Relaxed structures from a DFT study of these cases:
- the reaction C2H3O2* + NH3 → AcOH + NH2* at a full inhibitor layer of acetic acid (bound by AcOH → C2H3O2* + ½ H2; 7.6 per nm²) on bare Ru(0001)
- NH3 adsorbed on a full inhibitor layer of acetic acid (bound by AcOH → C2H3O2* + ½ H2; 7.6 per nm²) on bare Ru(0001)

They can include metastable forms and reference structures, such as a clean host or a free molecule. Learned potentials proposed many of the starting structures, and made any amorphous part.

A slab (C24H36O24Ru100), relaxed in r2SCAN+rVV10 with the first 50 atoms held:
184
Lattice="13.485 0 0 -6.7425 11.6784 0 0 0 27.5" pbc="T T F"
Ru 0 1.557 6
Ru 2.697 1.557 6
Ru 5.394 1.557 6
Ru 8.091 1.557 6
Ru 10.788 1.557 6
Ru -1.349 3.893 6
Ru 1.348 3.893 6
Ru 4.045 3.893 6
Ru 6.742 3.893 6
Ru 9.439 3.893 6
Ru -2.697 6.229 6
Ru 0 6.229 6
Ru 2.697 6.229 6
Ru 5.394 6.229 6
Ru 8.091 6.229 6
Ru -4.046 8.564 6
Ru -1.349 8.564 6
Ru 1.348 8.564 6
Ru 4.045 8.564 6
Ru 6.742 8.564 6
Ru -5.394 10.9 6
Ru -2.697 10.9 6
Ru 0 10.9 6
Ru 2.697 10.9 6
Ru 5.394 10.9 6
Ru 1.348 0.779 8.126
Ru 4.045 0.779 8.126
Ru 6.742 0.779 8.126
Ru 9.439 0.779 8.126
Ru 12.136 0.779 8.126
Ru 0 3.114 8.126
Ru 2.697 3.114 8.126
Ru 5.394 3.114 8.126
Ru 8.091 3.114 8.126
Ru 10.788 3.114 8.126
Ru -1.349 5.45 8.126
Ru 1.348 5.45 8.126
Ru 4.045 5.45 8.126
Ru 6.742 5.45 8.126
Ru 9.439 5.45 8.126
Ru -2.697 7.786 8.126
Ru 0 7.786 8.126
Ru 2.697 7.786 8.126
Ru 5.394 7.786 8.126
Ru 8.091 7.786 8.126
Ru -4.046 10.121 8.126
Ru -1.349 10.121 8.126
Ru 1.348 10.121 8.126
Ru 4.045 10.121 8.126
Ru 6.742 10.121 8.126
Ru 0.004 1.562 10.248
Ru 4.05 3.888 10.248
Ru 2.688 6.223 10.242
Ru 5.388 6.223 10.247
Ru 1.349 8.566 10.25
Ru 4.045 8.57 10.242
Ru 2.702 1.553 10.255
Ru 5.4 1.555 10.258
Ru 8.09 1.556 10.256
Ru 10.792 1.562 10.26
Ru -1.348 3.893 10.257
Ru 1.351 3.896 10.253
Ru 6.747 3.894 10.261
Ru 9.443 3.888 10.266
Ru -2.705 6.229 10.251
Ru -0.004 6.23 10.252
Ru 8.091 6.221 10.254
Ru -4.044 8.559 10.253
Ru -1.35 8.567 10.257
Ru 6.748 8.566 10.25
Ru -5.402 10.896 10.259
Ru -2.696 10.898 10.26
Ru -0.004 10.898 10.259
Ru 2.696 10.904 10.256
Ru 5.399 10.907 10.25
Ru 5.393 7.782 12.234
Ru 1.353 0.75 12.286
Ru 4.074 0.792 12.296
Ru 6.776 0.752 12.3
Ru 9.485 0.796 12.304
Ru 12.142 0.778 12.29
Ru 0.038 3.113 12.294
Ru 2.679 3.118 12.289
Ru 5.395 3.09 12.295
Ru 8.098 3.122 12.301
Ru 10.823 3.14 12.31
Ru -1.37 5.447 12.283
Ru 4.038 5.444 12.272
Ru 9.4 5.441 12.308
Ru 1.335 5.481 12.294
Ru 6.684 5.472 12.306
Ru -2.693 7.795 12.296
Ru 0.023 7.775 12.287
Ru 2.732 7.802 12.277
Ru 8.082 7.785 12.283
Ru -4.065 10.143 12.298
Ru -1.367 10.095 12.308
Ru 1.337 10.134 12.293
Ru 4.045 10.103 12.28
Ru 6.726 10.075 12.304
O 1.402 0.579 14.343
O 12.017 0.754 14.337
O -1.452 5.337 14.337
O 4.109 5.456 14.321
O 0.18 7.643 14.342
O 7.948 7.851 14.335
O -2.633 7.954 14.346
O 6.959 0.571 14.358
O 9.772 0.847 14.371
O 4.227 0.939 14.364
O 5.341 2.887 14.36
O 0.264 3.101 14.356
O 2.505 3.142 14.355
O 8.131 3.302 14.351
O 11.013 3.343 14.398
O 9.14 5.312 14.372
O 6.343 5.602 14.417
O 1.298 5.701 14.363
O 3.001 7.926 14.354
O 6.656 9.688 14.39
O -1.482 9.886 14.373
O 4.022 9.915 14.352
O 1.284 10.279 14.364
O -4.166 10.354 14.383
C 10.906 0.823 14.926
C 4.847 1.878 14.932
C 1.385 3.107 14.931
C -1.935 4.346 14.943
C 8.557 4.339 14.929
C 5.2 5.483 14.944
C 0.796 6.71 14.923
C 7.27 8.724 14.933
C -2.082 8.926 14.93
C 3.551 8.904 14.93
C -4.741 11.328 14.942
C 0.792 11.289 14.937
C 10.945 0.861 16.427
C 5.018 1.785 16.422
C 1.382 3.111 16.432
C -1.867 4.41 16.442
C 8.373 4.381 16.419
C 5.092 5.355 16.439
C 0.925 6.825 16.416
C 7.151 8.556 16.423
C 3.685 8.832 16.426
C -2.125 8.916 16.431
C 0.884 11.338 16.434
C -4.734 11.399 16.441
H 6.406 7.782 16.611
H 2.715 0.493 16.742
H 4.97 0.746 16.738
H 5.978 2.214 16.701
H 7.363 4.057 16.652
H 5.155 4.296 16.68
H -0.825 4.509 16.735
H 3.852 7.804 16.738
H 0.983 7.876 16.691
H 1.019 0.013 16.792
H 7.539 0.683 16.787
H 11.889 1.29 16.757
H 10.1 1.427 16.814
H 0.509 2.584 16.811
H 2.289 2.657 16.818
H 1.351 4.147 16.771
H -2.4 5.301 16.777
H 8.551 5.383 16.803
H 4.118 5.711 16.77
H 1.811 6.296 16.76
H 8.098 8.208 16.831
H -2.993 8.355 16.773
H -1.225 8.42 16.799
H 4.501 9.465 16.763
H -2.146 9.933 16.817
H 1.833 10.92 16.757
H 4.136 11.519 16.805
H 4.23 2.347 16.926
H 11.2 3.523 16.905
H 9.061 3.677 16.887
H 0.041 6.396 16.891
H 2.757 9.168 16.887
H 6.831 9.475 16.905
H -4.432 10.455 16.882
H 0.076 10.736 16.857
H 5.898 5.868 16.958

A slab (C24H39NO24Ru100), relaxed in r2SCAN+rVV10 with the first 50 atoms held:
188
Lattice="13.485 0 0 -6.7425 11.6784 0 0 0 27.5" pbc="T T F"
Ru 0 1.557 6
Ru 2.697 1.557 6
Ru 5.394 1.557 6
Ru 8.091 1.557 6
Ru 10.788 1.557 6
Ru -1.349 3.893 6
Ru 1.348 3.893 6
Ru 4.045 3.893 6
Ru 6.742 3.893 6
Ru 9.439 3.893 6
Ru -2.697 6.229 6
Ru 0 6.229 6
Ru 2.697 6.229 6
Ru 5.394 6.229 6
Ru 8.091 6.229 6
Ru -4.046 8.564 6
Ru -1.349 8.564 6
Ru 1.348 8.564 6
Ru 4.045 8.564 6
Ru 6.742 8.564 6
Ru -5.394 10.9 6
Ru -2.697 10.9 6
Ru 0 10.9 6
Ru 2.697 10.9 6
Ru 5.394 10.9 6
Ru 1.348 0.779 8.126
Ru 4.045 0.779 8.126
Ru 6.742 0.779 8.126
Ru 9.439 0.779 8.126
Ru 12.136 0.779 8.126
Ru 0 3.114 8.126
Ru 2.697 3.114 8.126
Ru 5.394 3.114 8.126
Ru 8.091 3.114 8.126
Ru 10.788 3.114 8.126
Ru -1.349 5.45 8.126
Ru 1.348 5.45 8.126
Ru 4.045 5.45 8.126
Ru 6.742 5.45 8.126
Ru 9.439 5.45 8.126
Ru -2.697 7.786 8.126
Ru 0 7.786 8.126
Ru 2.697 7.786 8.126
Ru 5.394 7.786 8.126
Ru 8.091 7.786 8.126
Ru -4.046 10.121 8.126
Ru -1.349 10.121 8.126
Ru 1.348 10.121 8.126
Ru 4.045 10.121 8.126
Ru 6.742 10.121 8.126
Ru 0.002 1.561 10.24
Ru 8.096 1.552 10.25
Ru 1.348 3.897 10.249
Ru 4.047 3.888 10.241
Ru 6.747 3.891 10.243
Ru -0.009 6.234 10.246
Ru 2.689 6.229 10.243
Ru 2.703 1.549 10.251
Ru 5.4 1.556 10.253
Ru 10.791 1.561 10.258
Ru -1.35 3.894 10.253
Ru 9.445 3.892 10.262
Ru -2.708 6.232 10.253
Ru 5.387 6.227 10.25
Ru 8.094 6.229 10.256
Ru -4.043 8.564 10.257
Ru -1.351 8.569 10.255
Ru 1.35 8.568 10.251
Ru 4.053 8.561 10.256
Ru 6.739 8.561 10.266
Ru -5.402 10.891 10.258
Ru -2.694 10.904 10.261
Ru -0.002 10.899 10.256
Ru 2.7 10.902 10.258
Ru 5.401 10.9 10.252
Ru 1.349 0.752 12.269
Ru 4.088 0.808 12.306
Ru 6.778 0.76 12.291
Ru 9.49 0.789 12.31
Ru 12.143 0.776 12.28
Ru 0.023 3.11 12.282
Ru 2.667 3.104 12.28
Ru 5.398 3.109 12.275
Ru 8.101 3.115 12.277
Ru 10.821 3.137 12.306
Ru -1.376 5.447 12.279
Ru 4 5.428 12.27
Ru 9.402 5.44 12.32
Ru 1.312 5.484 12.281
Ru 6.716 5.459 12.28
Ru 5.402 7.741 12.308
Ru -2.692 7.802 12.297
Ru 0.014 7.778 12.282
Ru 2.717 7.807 12.289
Ru 8.105 7.807 12.295
Ru -1.363 10.102 12.303
Ru 1.337 10.14 12.295
Ru 4.052 10.095 12.282
Ru 6.736 10.085 12.315
Ru -4.047 10.163 12.303
O 1.409 0.633 14.311
O 6.946 0.599 14.349
O 12.031 0.736 14.317
O 5.341 2.997 14.34
O 8.155 3.231 14.309
O -1.479 5.333 14.332
O 0.129 7.653 14.348
O -2.618 7.966 14.35
O 8.099 7.996 14.35
O 4.013 9.91 14.34
O 9.786 0.824 14.392
O 4.282 1.023 14.406
O 0.194 3.075 14.36
O 2.429 3.083 14.375
O 11.014 3.325 14.399
O 9.164 5.241 14.415
N 3.797 5.315 14.371
O 6.572 5.539 14.366
O 1.199 5.693 14.375
O 5.48 7.479 14.444
O 2.863 7.991 14.392
O 6.811 9.842 14.405
O -1.464 9.895 14.367
O 1.253 10.298 14.372
O -4.062 10.478 14.405
H 2.938 4.841 14.608
H 4.569 4.752 14.712
H 3.753 6.259 14.742
C 10.928 0.773 14.926
C 4.854 1.999 14.948
C 1.298 3.08 14.946
C 8.599 4.234 14.927
C -1.968 4.346 14.94
C 0.713 6.715 14.938
C -2.044 8.925 14.93
C 7.49 8.928 14.946
C 3.469 8.956 14.944
C 0.708 11.284 14.936
C -4.64 11.465 14.932
C 6.012 6.474 14.989
C 2.188 0.024 16.412
C 11.034 0.754 16.424
C 5.008 2.049 16.443
C 1.288 3.178 16.447
C 8.423 4.147 16.419
C -1.95 4.45 16.439
C 0.838 6.824 16.432
C -2.027 8.897 16.431
C 7.63 8.924 16.443
C 3.585 8.976 16.441
C 0.622 11.289 16.434
C 5.85 6.285 16.48
H 2.578 1.024 16.557
H 7.361 4.013 16.617
H 11.665 1.587 16.733
H 6.065 2.19 16.663
H 1.02 4.2 16.709
H -2.42 5.392 16.721
H 5.224 5.405 16.65
H 0.979 7.869 16.7
H -4.845 9.245 16.68
H 4.623 9.182 16.698
H -0.43 11.315 16.715
H 4.795 11.512 16.721
H 7.841 0.511 16.823
H 4.468 2.915 16.833
H 8.935 3.253 16.777
H -0.918 4.474 16.777
H 1.679 6.234 16.794
H 7.534 7.916 16.828
H -2.686 8.116 16.805
H -1.008 8.707 16.764
H 2.982 9.793 16.836
H -2.319 9.87 16.823
H -5.557 11.67 16.839
H 10.06 0.819 16.903
H 4.649 1.144 16.925
H 0.543 2.505 16.867
H 2.268 2.97 16.866
H 11.027 3.619 16.914
H 8.8 5.027 16.933
H 6.809 6.079 16.946
H -0.081 6.47 16.902
H 5.387 7.148 16.945
H 3.263 8.038 16.885
H 6.914 9.59 16.919
H 1.082 10.402 16.861
H -3.91 10.992 16.916

A slab (C24H39NO24Ru100), relaxed in r2SCAN+rVV10 with the first 50 atoms held:
188
Lattice="13.485 0 0 -6.7425 11.6784 0 0 0 27.5" pbc="T T F"
Ru 0 1.557 6
Ru 2.697 1.557 6
Ru 5.394 1.557 6
Ru 8.091 1.557 6
Ru 10.788 1.557 6
Ru -1.349 3.893 6
Ru 1.348 3.893 6
Ru 4.045 3.893 6
Ru 6.742 3.893 6
Ru 9.439 3.893 6
Ru -2.697 6.229 6
Ru 0 6.229 6
Ru 2.697 6.229 6
Ru 5.394 6.229 6
Ru 8.091 6.229 6
Ru -4.046 8.564 6
Ru -1.349 8.564 6
Ru 1.348 8.564 6
Ru 4.045 8.564 6
Ru 6.742 8.564 6
Ru -5.394 10.9 6
Ru -2.697 10.9 6
Ru 0 10.9 6
Ru 2.697 10.9 6
Ru 5.394 10.9 6
Ru 1.348 0.779 8.126
Ru 4.045 0.779 8.126
Ru 6.742 0.779 8.126
Ru 9.439 0.779 8.126
Ru 12.136 0.779 8.126
Ru 0 3.114 8.126
Ru 2.697 3.114 8.126
Ru 5.394 3.114 8.126
Ru 8.091 3.114 8.126
Ru 10.788 3.114 8.126
Ru -1.349 5.45 8.126
Ru 1.348 5.45 8.126
Ru 4.045 5.45 8.126
Ru 6.742 5.45 8.126
Ru 9.439 5.45 8.126
Ru -2.697 7.786 8.126
Ru 0 7.786 8.126
Ru 2.697 7.786 8.126
Ru 5.394 7.786 8.126
Ru 8.091 7.786 8.126
Ru -4.046 10.121 8.126
Ru -1.349 10.121 8.126
Ru 1.348 10.121 8.126
Ru 4.045 10.121 8.126
Ru 6.742 10.121 8.126
Ru 0.001 1.551 10.241
Ru 2.704 1.551 10.247
Ru 1.348 3.887 10.249
Ru 4.05 3.892 10.249
Ru 2.691 6.224 10.249
Ru 2.694 10.905 10.248
Ru 5.403 1.558 10.253
Ru 8.09 1.562 10.25
Ru 10.793 1.566 10.26
Ru -1.347 3.893 10.256
Ru 6.749 3.898 10.253
Ru 9.445 3.892 10.265
Ru -2.701 6.23 10.251
Ru 0 6.227 10.25
Ru 5.392 6.235 10.253
Ru 8.094 6.23 10.251
Ru -4.045 8.563 10.256
Ru -1.352 8.562 10.257
Ru 1.347 8.566 10.251
Ru 4.04 8.559 10.251
Ru 6.736 8.564 10.264
Ru -5.399 10.892 10.257
Ru -2.691 10.899 10.259
Ru -0.003 10.898 10.257
Ru 5.397 10.899 10.254
Ru 1.369 0.759 12.266
Ru 4.089 0.802 12.291
Ru 6.777 0.754 12.292
Ru 9.473 0.799 12.288
Ru 12.126 0.762 12.29
Ru 0.008 3.071 12.278
Ru 2.703 3.125 12.283
Ru 5.409 3.099 12.285
Ru 8.101 3.132 12.295
Ru 10.814 3.152 12.319
Ru 1.356 5.405 12.296
Ru -1.358 5.45 12.283
Ru 4.064 5.451 12.278
Ru 6.706 5.475 12.29
Ru 9.403 5.452 12.304
Ru -2.699 7.796 12.298
Ru 0.019 7.771 12.285
Ru 2.656 7.77 12.287
Ru 5.35 7.81 12.302
Ru 8.08 7.801 12.284
Ru -1.357 10.091 12.305
Ru 1.346 10.14 12.289
Ru 4.04 10.099 12.272
Ru 6.752 10.101 12.319
Ru -4.043 10.157 12.304
O 1.501 0.663 14.311
O 5.411 2.915 14.35
O 8.153 3.315 14.346
O -1.434 5.381 14.344
O 4.219 5.475 14.34
O 0.19 7.682 14.345
O 8.004 7.923 14.318
O 4.038 9.951 14.321
O 6.95 0.577 14.352
O 11.924 0.716 14.375
O 9.69 0.861 14.361
O 4.27 0.987 14.36
N 0.041 2.833 14.384
O 2.698 3.296 14.377
O 1.502 5.189 14.405
O 9.141 5.338 14.371
O 6.452 5.552 14.363
O 2.426 7.731 14.355
O -2.628 7.962 14.351
O 5.099 7.982 14.398
O -1.45 9.878 14.375
O 6.89 9.872 14.436
O 1.291 10.295 14.359
O -4.051 10.459 14.424
O 10.955 3.427 14.469
H 0.859 2.293 14.649
H -0.767 2.293 14.67
H 0.044 3.756 14.79
C 10.797 0.813 14.946
C 4.897 1.921 14.927
C 8.567 4.356 14.923
C 5.33 5.531 14.929
C 1.305 7.664 14.925
C -2.043 8.913 14.934
C 7.478 8.874 14.946
C 4.52 8.965 14.934
C 0.781 11.295 14.931
C -4.61 11.453 14.948
C 2.147 4.262 14.969
C -1.996 4.455 14.98
C 10.794 0.908 16.446
C 5.038 1.857 16.422
C 8.393 4.383 16.415
C 5.295 5.56 16.43
C 1.292 7.565 16.424
C 7.594 8.753 16.442
C -2.033 8.886 16.435
C 4.406 9.032 16.43
C 0.843 11.338 16.43
C -4.607 11.658 16.436
C 2.112 4.191 16.475
C -1.901 4.584 16.48
H 2.599 0.943 16.64
H 6.007 2.261 16.709
H 7.396 4.027 16.655
H -0.866 4.81 16.742
H 0.444 6.96 16.74
H 7.093 7.837 16.749
H -4.836 8.649 16.69
H 3.375 9.271 16.687
H 1.1 0.03 16.775
H 7.71 0.686 16.768
H 4.945 0.829 16.765
H 11.791 1.139 16.819
H 10.079 1.67 16.752
H 1.735 3.209 16.771
H 5.297 4.535 16.802
H -2.507 5.434 16.794
H 8.549 5.385 16.808
H 4.383 6.049 16.765
H 6.17 6.065 16.828
H 2.225 7.14 16.785
H -2.731 8.14 16.809
H -1.03 8.631 16.773
H 1.178 8.565 16.847
H 5.038 9.845 16.786
H -2.276 9.874 16.825
H 1.663 10.723 16.791
H -0.094 10.947 16.832
H 4.254 2.454 16.891
H 9.105 3.695 16.871
H 3.116 4.293 16.878
H 1.48 4.967 16.894
H 4.707 8.107 16.91
H 3.727 11.636 16.867
H 11.262 3.683 16.995
H 7.167 9.599 16.969
H -4.081 10.874 16.969

A slab (C24H36O24Ru100), relaxed in r2SCAN+rVV10 with the first 50 atoms held:
184
Lattice="13.485 0 0 -6.7425 11.6784 0 0 0 27.5" pbc="T T F"
Ru 0 1.557 6
Ru 2.697 1.557 6
Ru 5.394 1.557 6
Ru 8.091 1.557 6
Ru 10.788 1.557 6
Ru -1.349 3.893 6
Ru 1.348 3.893 6
Ru 4.045 3.893 6
Ru 6.742 3.893 6
Ru 9.439 3.893 6
Ru -2.697 6.229 6
Ru 0 6.229 6
Ru 2.697 6.229 6
Ru 5.394 6.229 6
Ru 8.091 6.229 6
Ru -4.046 8.564 6
Ru -1.349 8.564 6
Ru 1.348 8.564 6
Ru 4.045 8.564 6
Ru 6.742 8.564 6
Ru -5.394 10.9 6
Ru -2.697 10.9 6
Ru 0 10.9 6
Ru 2.697 10.9 6
Ru 5.394 10.9 6
Ru 1.348 0.779 8.126
Ru 4.045 0.779 8.126
Ru 6.742 0.779 8.126
Ru 9.439 0.779 8.126
Ru 12.136 0.779 8.126
Ru 0 3.114 8.126
Ru 2.697 3.114 8.126
Ru 5.394 3.114 8.126
Ru 8.091 3.114 8.126
Ru 10.788 3.114 8.126
Ru -1.349 5.45 8.126
Ru 1.348 5.45 8.126
Ru 4.045 5.45 8.126
Ru 6.742 5.45 8.126
Ru 9.439 5.45 8.126
Ru -2.697 7.786 8.126
Ru 0 7.786 8.126
Ru 2.697 7.786 8.126
Ru 5.394 7.786 8.126
Ru 8.091 7.786 8.126
Ru -4.046 10.121 8.126
Ru -1.349 10.121 8.126
Ru 1.348 10.121 8.126
Ru 4.045 10.121 8.126
Ru 6.742 10.121 8.126
Ru 0.004 1.564 10.246
Ru 4.048 3.888 10.241
Ru 6.75 3.885 10.241
Ru 2.69 6.229 10.244
Ru 5.393 6.229 10.24
Ru 4.047 8.566 10.248
Ru 2.703 1.554 10.258
Ru 5.396 1.557 10.257
Ru 8.094 1.552 10.253
Ru 10.791 1.56 10.259
Ru -1.347 3.893 10.258
Ru 1.348 3.897 10.253
Ru 9.445 3.889 10.263
Ru -2.703 6.231 10.252
Ru -0.002 6.231 10.253
Ru 8.096 6.228 10.251
Ru -4.045 8.562 10.258
Ru -1.352 8.567 10.258
Ru 1.347 8.566 10.251
Ru 6.739 8.564 10.261
Ru -5.402 10.894 10.261
Ru -2.698 10.902 10.264
Ru -0.007 10.9 10.257
Ru 2.697 10.902 10.258
Ru 5.401 10.903 10.252
Ru 4.028 5.44 12.24
Ru 1.353 0.756 12.281
Ru 4.077 0.804 12.312
Ru 6.772 0.76 12.294
Ru 9.489 0.788 12.313
Ru 12.144 0.779 12.283
Ru 0.038 3.116 12.297
Ru 2.681 3.135 12.29
Ru 5.39 3.108 12.278
Ru 8.103 3.115 12.289
Ru 10.823 3.137 12.307
Ru -1.37 5.445 12.285
Ru 6.709 5.447 12.263
Ru 9.401 5.441 12.311
Ru 1.344 5.485 12.296
Ru 5.384 7.738 12.279
Ru -2.698 7.797 12.299
Ru 0.013 7.772 12.289
Ru 2.71 7.809 12.288
Ru 8.087 7.794 12.293
Ru -1.37 10.098 12.306
Ru 1.328 10.142 12.292
Ru 4.048 10.096 12.281
Ru 6.728 10.08 12.317
Ru -4.061 10.154 12.305
O 1.417 0.623 14.33
O 12.03 0.743 14.319
O 5.307 2.976 14.326
O 8.148 3.26 14.334
O -1.461 5.325 14.343
O 6.354 5.415 14.32
O 0.118 7.61 14.344
O 7.98 7.898 14.345
O 3.995 9.908 14.329
O 6.924 0.602 14.35
O 9.784 0.825 14.392
O 4.232 1.008 14.402
O 0.273 3.112 14.363
O 2.513 3.219 14.366
O 11.009 3.328 14.39
O 9.122 5.287 14.383
O 1.325 5.72 14.376
O 5.252 7.347 14.355
O -2.647 7.96 14.35
O 2.782 8.028 14.368
O 6.727 9.765 14.409
O -1.492 9.887 14.367
O 1.229 10.302 14.362
O -4.136 10.408 14.396
C 10.927 0.785 14.928
C 4.812 1.992 14.936
C 1.39 3.148 14.94
C -1.966 4.34 14.943
C 8.546 4.3 14.924
C 5.571 6.235 14.861
C 0.754 6.7 14.933
C 7.327 8.792 14.946
C -2.089 8.928 14.931
C 3.401 8.972 14.927
C 0.682 11.282 14.934
C -4.724 11.38 14.942
H 3.968 5.32 15.834
C 4.894 5.824 16.138
C 11.034 0.787 16.425
C 4.965 2.037 16.43
C 1.383 3.143 16.442
C 8.3 4.333 16.406
C -1.962 4.416 16.443
C 0.813 6.787 16.431
C 7.267 8.636 16.443
C -2.117 8.931 16.432
C 3.487 9.012 16.425
C 0.598 11.269 16.431
C -4.756 11.477 16.439
H 7.234 4.187 16.56
H 2.585 0.657 16.738
H 11.732 1.571 16.719
H 6.027 2.136 16.651
H 5.497 5.116 16.698
H -2.359 5.385 16.746
H 4.632 6.683 16.749
H 6.712 7.728 16.677
H 0.856 7.833 16.729
H 4.541 9.012 16.704
H -0.448 11.353 16.718
H 4.718 11.512 16.739
H 7.872 0.456 16.832
H 0.591 2.493 16.809
H 2.345 2.824 16.833
H 4.462 2.924 16.817
H 1.194 4.159 16.788
H -0.935 4.339 16.795
H 8.622 5.276 16.843
H 1.681 6.254 16.815
H -0.095 6.352 16.85
H -2.862 8.225 16.796
H 8.277 8.5 16.828
H -1.135 8.636 16.8
H -2.323 9.936 16.796
H 3.054 9.945 16.783
H 1.01 10.35 16.839
H -5.782 11.662 16.754
H 10.069 0.941 16.902
H 4.571 1.145 16.91
H 8.814 3.497 16.881
H 10.94 3.616 16.885
H 2.981 8.17 16.883
H 6.791 9.489 16.919
H -4.367 10.583 16.913

A slab (C22H35NO22Ru100), relaxed in r2SCAN+rVV10 with the first 50 atoms held:
180
Lattice="13.485 0 0 -6.7425 11.6784 0 0 0 27.5" pbc="T T F"
Ru 0 1.557 6
Ru 2.697 1.557 6
Ru 5.394 1.557 6
Ru 8.091 1.557 6
Ru 10.788 1.557 6
Ru -1.349 3.893 6
Ru 1.348 3.893 6
Ru 4.045 3.893 6
Ru 6.742 3.893 6
Ru 9.439 3.893 6
Ru -2.697 6.229 6
Ru 0 6.229 6
Ru 2.697 6.229 6
Ru 5.394 6.229 6
Ru 8.091 6.229 6
Ru -4.046 8.564 6
Ru -1.349 8.564 6
Ru 1.348 8.564 6
Ru 4.045 8.564 6
Ru 6.742 8.564 6
Ru -5.394 10.9 6
Ru -2.697 10.9 6
Ru 0 10.9 6
Ru 2.697 10.9 6
Ru 5.394 10.9 6
Ru 1.348 0.779 8.126
Ru 4.045 0.779 8.126
Ru 6.742 0.779 8.126
Ru 9.439 0.779 8.126
Ru 12.136 0.779 8.126
Ru 0 3.114 8.126
Ru 2.697 3.114 8.126
Ru 5.394 3.114 8.126
Ru 8.091 3.114 8.126
Ru 10.788 3.114 8.126
Ru -1.349 5.45 8.126
Ru 1.348 5.45 8.126
Ru 4.045 5.45 8.126
Ru 6.742 5.45 8.126
Ru 9.439 5.45 8.126
Ru -2.697 7.786 8.126
Ru 0 7.786 8.126
Ru 2.697 7.786 8.126
Ru 5.394 7.786 8.126
Ru 8.091 7.786 8.126
Ru -4.046 10.121 8.126
Ru -1.349 10.121 8.126
Ru 1.348 10.121 8.126
Ru 4.045 10.121 8.126
Ru 6.742 10.121 8.126
Ru -0.001 1.563 10.239
Ru 2.698 1.557 10.246
Ru 1.351 3.889 10.248
Ru 4.049 3.89 10.237
Ru 6.753 3.891 10.244
Ru -0.014 6.24 10.247
Ru 2.694 6.225 10.241
Ru 5.391 6.231 10.238
Ru 1.346 8.563 10.25
Ru 5.396 1.552 10.253
Ru 8.097 1.551 10.25
Ru 10.791 1.556 10.256
Ru -1.348 3.902 10.251
Ru 9.448 3.89 10.261
Ru -2.708 6.236 10.252
Ru 8.096 6.231 10.252
Ru -4.05 8.572 10.264
Ru -1.356 8.572 10.258
Ru 4.05 8.56 10.256
Ru 6.738 8.566 10.268
Ru -5.405 10.902 10.267
Ru -2.702 10.902 10.266
Ru -0.005 10.897 10.257
Ru 2.7 10.898 10.259
Ru 5.399 10.901 10.257
Ru 1.35 0.813 12.279
Ru 4.074 0.816 12.306
Ru 6.779 0.75 12.291
Ru 9.491 0.781 12.305
Ru 12.145 0.774 12.287
Ru 0.021 3.113 12.259
Ru 5.44 3.08 12.275
Ru 8.12 3.115 12.29
Ru 10.843 3.13 12.294
Ru 2.71 3.177 12.323
Ru 3.994 5.394 12.28
Ru 6.713 5.445 12.276
Ru 9.408 5.44 12.307
Ru -1.379 5.451 12.285
Ru 1.295 5.479 12.279
Ru 5.383 7.721 12.3
Ru -2.707 7.81 12.3
Ru 0.004 7.782 12.289
Ru 2.71 7.791 12.286
Ru 8.088 7.802 12.295
Ru -1.376 10.109 12.307
Ru 1.332 10.128 12.293
Ru 4.044 10.081 12.293
Ru 6.726 10.086 12.323
Ru -4.074 10.186 12.326
N 3.336 4.354 13.962
O 6.939 0.564 14.346
O 12.025 0.695 14.339
O 1.406 0.814 14.318
O 8.246 3.249 14.342
O 6.459 5.424 14.345
O 8.029 7.945 14.343
O 9.78 0.8 14.372
O 4.228 1.022 14.4
O 5.515 2.854 14.354
O 11.176 3.246 14.381
O -1.454 5.31 14.362
O 9.22 5.276 14.372
O 1.137 5.687 14.381
O 5.341 7.352 14.402
O 0.086 7.656 14.355
O 2.798 7.937 14.359
O -2.663 7.989 14.353
O 3.981 9.84 14.352
O 6.753 9.797 14.413
O -1.518 9.922 14.37
O 1.241 10.264 14.368
O -4.183 10.569 14.446
H 4.11 3.999 14.508
H 2.621 4.792 14.536
C 10.911 0.743 14.928
C -1.784 4.247 14.944
C 8.675 4.279 14.926
C 5.752 6.284 14.928
C 0.646 6.704 14.949
C 3.423 8.872 14.931
C 7.399 8.856 14.948
C -2.098 8.953 14.934
C 0.705 11.252 14.935
C 4.901 1.926 14.954
C -4.741 11.579 14.955
H 4.239 5.721 16.273
C 5.303 5.969 16.33
C 1.96 0.089 16.446
C 10.935 0.72 16.429
C -1.48 4.152 16.412
C 8.563 4.293 16.424
C 0.713 6.779 16.446
C 3.527 8.837 16.428
C 7.469 8.779 16.449
C -2.101 8.946 16.436
C 0.647 11.274 16.434
C 4.922 1.994 16.456
H -0.393 4.129 16.524
H 2.176 1.133 16.668
H 7.608 3.859 16.714
H 5.847 5.116 16.726
H 1.013 7.783 16.739
H 4.538 9.118 16.718
H -0.388 11.405 16.742
H 7.966 0.447 16.8
H 11.933 0.955 16.795
H 10.202 1.425 16.821
H 5.93 2.233 16.79
H 4.256 2.801 16.777
H 11.587 3.249 16.845
H 9.353 3.669 16.846
H 8.665 5.308 16.806
H 1.41 6.044 16.846
H 7.361 7.744 16.766
H 3.283 7.852 16.813
H -2.7 8.12 16.813
H -1.074 8.853 16.788
H -5.022 9.105 16.755
H -2.487 9.898 16.8
H 3.916 11.401 16.768
H -5.8 11.563 16.782
H 4.581 1.063 16.9
H -1.859 5.034 16.929
H -0.28 6.592 16.854
H 6.721 9.412 16.921
H 2.837 9.564 16.856
H 1.031 10.35 16.857
H 5.402 6.829 16.988
H -4.09 11.118 16.972
